Relaxed structures: Sn3O4

In Sn3O4, one Sn atom in 12 (3-fold site) was replaced by Si, Tl or Pb. All runs used one cell of 28 atoms, in which the atoms and the lattice relaxed.

Si substituting for Sn (3-fold site) in Sn3O4 (P21/c), 1 in 12, relaxed in r2SCAN+rVV10:
28
Lattice="0.4299 4.7923 -5.7188 0.461 -4.7702 -5.6974 -8.024 0.026 -0.0207" pbc="T T T"
O -0.016 -0.933 -9.839
Sn -1.912 -0.016 -9.768
O -1.172 1.489 -8.572
Sn -7.332 2.416 -8.6
Sn 0.658 -2.366 -8.54
O -5.518 -1.322 -8.466
Si -5.11 -0.068 -7.361
O -6.559 0.914 -7.332
O -0.235 -1.415 -6.955
O -0.225 3.276 -6.983
Sn -2.134 -2.342 -6.867
Sn -2.166 2.354 -6.939
O -5.646 -0.788 -5.85
O -1.423 -3.924 -5.726
Sn -7.57 0.061 -5.693
O -1.417 0.899 -5.691
O -5.701 3.941 -5.732
Sn 0.423 4.772 -5.738
Sn -4.981 -2.379 -4.576
O -6.88 -3.281 -4.49
Sn -4.963 2.497 -4.461
O -6.842 1.515 -4.424
O -0.454 -0.922 -4.105
Sn -2.354 -0.007 -4.041
O -5.911 -1.448 -2.935
O -1.674 1.534 -2.853
Sn -5.215 0.041 -1.69
O -7.105 0.972 -1.608

Si substituting for Sn (3-fold site) in Sn3O4 (P21/c), 1 in 12, relaxed in rVV10:
28
Lattice="0.455 4.9128 -5.8452 0.4814 -4.8867 -5.8209 -8.2235 0.0222 -0.0047" pbc="T T T"
O 0.011 -0.955 -10.059
Sn -1.913 -0.016 -9.957
O -1.181 1.562 -8.773
Sn -7.489 2.468 -8.773
Sn 0.684 -2.419 -8.725
O -5.648 -1.371 -8.617
Si -5.243 -0.084 -7.514
O -6.701 0.926 -7.475
O -0.229 -1.448 -7.107
Sn -2.165 2.421 -7.071
O -0.193 3.351 -7.133
Sn -2.152 -2.403 -6.993
O -5.769 -0.782 -5.961
O -1.461 -4.065 -5.868
Sn 0.445 4.891 -5.866
Sn -7.744 0.059 -5.8
O -1.439 0.894 -5.822
O -5.825 4.077 -5.835
Sn -5.126 -2.447 -4.683
O -7.059 -3.363 -4.578
Sn -5.108 2.569 -4.558
O -7.007 1.548 -4.496
O -0.441 -0.941 -4.188
Sn -2.373 -0.007 -4.109
O -6.047 -1.522 -2.975
O -1.722 1.611 -2.93
Sn -5.376 0.043 -1.74
O -7.296 0.991 -1.629

Tl substituting for Sn (3-fold site) in Sn3O4 (P21/c), 1 in 12, relaxed in r2SCAN+rVV10:
28
Lattice="0.4553 4.7934 -5.7964 0.4483 -4.8033 -5.8055 -7.9528 -0.0056 -0.0067" pbc="T T T"
O -0.044 -0.982 -10.028
Sn -1.896 0 -9.94
O -5.38 -1.573 -8.757
Sn -7.239 -2.39 -8.696
O -1.222 1.498 -8.699
Sn 0.665 2.383 -8.686
Tl -4.477 0.126 -7.526
O -6.633 1.021 -7.357
O -0.255 -1.434 -7.133
O -0.313 3.404 -7.142
Sn -2.101 -2.404 -7.039
Sn -2.119 2.355 -7.014
O -1.421 -3.889 -5.786
O -5.651 -0.922 -5.769
Sn -7.461 -0.021 -5.828
O -1.409 0.88 -5.781
O -5.656 3.861 -5.826
Sn 0.444 4.787 -5.79
Sn -4.977 -2.395 -4.598
Sn -4.972 2.352 -4.59
O -6.818 -3.393 -4.481
O -6.82 1.395 -4.474
O -0.478 -0.994 -4.235
Sn -2.305 0 -4.106
O -5.87 -1.519 -2.906
O -1.616 1.506 -2.885
Sn -5.182 -0.029 -1.675
O -7.028 0.951 -1.569

Tl substituting for Sn (3-fold site) in Sn3O4 (P21/c), 1 in 12, relaxed in rVV10:
28
Lattice="0.4841 4.9347 -5.9082 0.4778 -4.9493 -5.921 -8.1441 -0.0051 0.0183" pbc="T T T"
Sn 0.949 -0.016 -11.822
O 0.006 -1.009 -10.221
Sn -1.877 -0.006 -10.102
O -5.463 -1.69 -8.894
O -1.223 1.571 -8.871
Sn 0.709 2.453 -8.852
Sn -7.385 -2.466 -8.845
Tl -4.593 0.107 -7.693
O -6.772 1.053 -7.474
O -0.217 -1.477 -7.274
O -0.288 3.501 -7.277
Sn -2.098 -2.469 -7.144
Sn -2.118 2.416 -7.122
O -1.446 -4.044 -5.909
Sn -7.622 -0.023 -5.919
O -1.432 0.86 -5.904
O -5.771 4.021 -5.899
O -5.761 -0.907 -5.84
Sn -5.113 -2.462 -4.686
Sn -5.109 2.412 -4.702
O -6.984 -3.486 -4.548
O -6.993 1.44 -4.547
O -0.466 -1.025 -4.316
Sn -2.318 0.002 -4.151
O -1.655 1.598 -2.952
O -6.001 -1.599 -2.926
Sn -5.334 -0.022 -1.711
O -7.214 0.977 -1.579

Pb substituting for Sn (3-fold site) in Sn3O4 (P21/c), 1 in 12, relaxed in r2SCAN+rVV10:
28
Lattice="0.5057 4.8659 -5.7261 0.4895 -4.877 -5.7366 -8.2058 -0.0137 0.0389" pbc="T T T"
O 0.071 -0.962 -9.879
Sn -1.797 -0.003 -9.785
O -5.56 -1.648 -8.568
O -1.15 1.578 -8.616
Sn 0.745 2.431 -8.589
Pb -4.787 0.039 -7.388
O -6.827 0.963 -7.264
O -0.176 -1.494 -7.022
O -0.18 3.413 -7.013
Sn -2.05 -2.441 -6.941
Sn -2.03 2.456 -6.908
O -1.396 -3.999 -5.75
O -1.404 0.845 -5.765
Sn -7.714 -4.883 -5.689
Sn 0.497 -0.014 -5.746
O -5.824 3.982 -5.664
O -5.842 -0.89 -5.632
Sn -5.174 -2.449 -4.501
Sn -5.185 2.373 -4.525
O -7.044 -3.415 -4.402
O -7.067 1.452 -4.421
O -0.423 -0.967 -4.155
Sn -2.293 -0.015 -4.051
O -1.626 1.562 -2.888
O -6.07 -1.606 -2.779
Sn -7.942 2.419 -2.825
Sn -5.412 -0.013 -1.627
O -7.288 0.938 -1.54

Pb substituting for Sn (3-fold site) in Sn3O4 (P21/c), 1 in 12, relaxed in rVV10:
28
Lattice="0.5209 4.9839 -5.8477 0.4995 -4.9958 -5.8593 -8.32 -0.0182 0.0479" pbc="T T T"
O 0.09 -0.982 -10.084
Sn -1.808 0 -9.963
O -1.185 1.655 -8.806
O -5.598 -1.738 -8.734
Pb -4.862 0.032 -7.576
O -6.924 0.979 -7.415
O -0.165 -1.531 -7.17
O -0.17 3.495 -7.159
Sn -2.071 -2.5 -7.06
Sn -2.053 2.514 -7.023
O -1.432 -4.126 -5.876
Sn 0.507 -0.014 -5.869
O -1.446 0.829 -5.896
Sn -7.816 -5.006 -5.802
O -5.871 4.108 -5.767
O -5.892 -0.876 -5.736
Sn -5.241 -2.509 -4.617
Sn -5.251 2.423 -4.646
O -7.14 -3.503 -4.488
O -7.168 1.486 -4.514
O -0.421 -0.989 -4.241
Sn -2.322 -0.013 -4.108
O -1.667 1.635 -2.956
Sn 0.242 -2.493 -2.924
Sn -8.047 2.472 -2.877
O -6.127 -1.687 -2.823
Sn -5.485 -0.022 -1.682
O -7.391 0.954 -1.567
